Relaxed crystal structures

Mo2Ge3Si (P4mm), relaxed in r2SCAN:
{"group": "P4mm", "cell": {"a": 3.289, "c": 8.105}, "sites": [["Mo", "1a", 0, 0, 0.003], ["Si", "1b", 0.5, 0.5, 0.16], ["Ge", "1a", 0, 0, 0.3296], ["Mo", "1b", 0.5, 0.5, 0.4941], ["Ge", "1a", 0, 0, 0.6574], ["Ge", "1b", 0.5, 0.5, 0.839]]}

Co2Be3Si (P4mm), relaxed in r2SCAN:
{"group": "P4mm", "cell": {"a": 2.712, "c": 7.38}, "sites": [["Co", "1a", 0, 0, 0], ["Si", "1b", 0.5, 0.5, 0.1676], ["Be", "1a", 0, 0, 0.3558], ["Co", "1b", 0.5, 0.5, 0.495], ["Be", "1a", 0, 0, 0.6624], ["Be", "1b", 0.5, 0.5, 0.8225]]}

W2Al3Si (C2221), relaxed in r2SCAN:
{"group": "C222_1", "cell": {"a": 4.838, "b": 8.265, "c": 8.783}, "sites": [["W", "4a", 0.2298, 0, 0], ["W", "4b", 0, 0.2358, 0.25], ["Al", "4b", 0, 0.5734, 0.25], ["Al", "8c", 0.2647, 0.1645, 0.5034], ["Si", "4b", 0, 0.9018, 0.25]]}

TaWAl3Si (C2221), relaxed in r2SCAN:
{"group": "C222_1", "cell": {"a": 4.944, "b": 8.37, "c": 8.852}, "sites": [["Ta", "4a", 0.2287, 0, 0], ["W", "4b", 0, 0.2339, 0.25], ["Al", "4b", 0, 0.5706, 0.25], ["Al", "8c", 0.2654, 0.1647, 0.5053], ["Si", "4b", 0, 0.9044, 0.25]]}

Tc2Ga3Si (P4mm), relaxed in r2SCAN:
{"group": "P4mm", "cell": {"a": 3.192, "c": 8.234}, "sites": [["Tc", "1a", 0, 0, 0.003], ["Si", "1b", 0.5, 0.5, 0.1476], ["Ga", "1a", 0, 0, 0.3215], ["Tc", "1b", 0.5, 0.5, 0.4821], ["Ga", "1a", 0, 0, 0.6487], ["Ga", "1b", 0.5, 0.5, 0.8257]]}

W2Be3Si (P63/mmc), relaxed in SCAN:
{"group": "P6_3/mmc", "cell": {"a": 4.469, "c": 7.476}, "sites": [["W", "4f", "1/3", "2/3", 0.0655], ["Si", "2a", 0, 0, 0], ["Be", "6h", 0.8281, 0.6562, 0.25]]}

W2Be3Si (P63/mmc), relaxed in r2SCAN:
{"group": "P6_3/mmc", "cell": {"a": 4.483, "c": 7.511}, "sites": [["W", "4f", "1/3", "2/3", 0.0652], ["Si", "2a", 0, 0, 0], ["Be", "6h", 0.8283, 0.6566, 0.25]]}

W2Be3Si (P4332), relaxed in r2SCAN:
{"group": "P4_332", "cell": {"a": 6.397}, "sites": [["W", "8c", 0.0002, 0.0002, 0.0002], ["Si", "4b", 0.625, 0.625, 0.625], ["Be", "12d", 0.125, 0.3833, 0.8667]]}

Mo2Be3Si (P4332), relaxed in r2SCAN:
{"group": "P4_332", "cell": {"a": 6.394}, "sites": [["Mo", "8c", 0.0006, 0.0006, 0.0006], ["Si", "4b", 0.625, 0.625, 0.625], ["Be", "12d", 0.125, 0.3831, 0.8669]]}

Cr2Be3Si (P4332), relaxed in r2SCAN:
{"group": "P4_332", "cell": {"a": 6.191}, "sites": [["Cr", "8c", 0.0002, 0.0002, 0.0002], ["Si", "4b", 0.625, 0.625, 0.625], ["Be", "12d", 0.125, 0.3845, 0.8655]]}

Cr2Be3Si (P4332), no spin, relaxed in r2SCAN:
{"group": "P4_332", "cell": {"a": 6.081}, "sites": [["Cr", "8c", 0.0037, 0.0037, 0.0037], ["Si", "4b", 0.625, 0.625, 0.625], ["Be", "12d", 0.125, 0.3874, 0.8626]]}

W2Be3Si (R-3m), relaxed in r2SCAN:
{"group": "R-3m", "cell": {"a": 4.484, "c": 11.281}, "sites": [["W", "6c", 0, 0, 0.3766], ["Si", "3a", 0, 0, 0], ["Be", "9d", 0.5, 0, 0.5]]}

W2Be3Si (Cmcm), relaxed in r2SCAN:
{"group": "Cmcm", "cell": {"a": 4.494, "b": 7.924, "c": 7.359}, "sites": [["W", "8f", 0, 0.3338, 0.0613], ["Be", "4a", 0, 0, 0], ["Si", "4c", 0, 0.8274, 0.25], ["Be", "8g", 0.2537, 0.0804, 0.25]]}
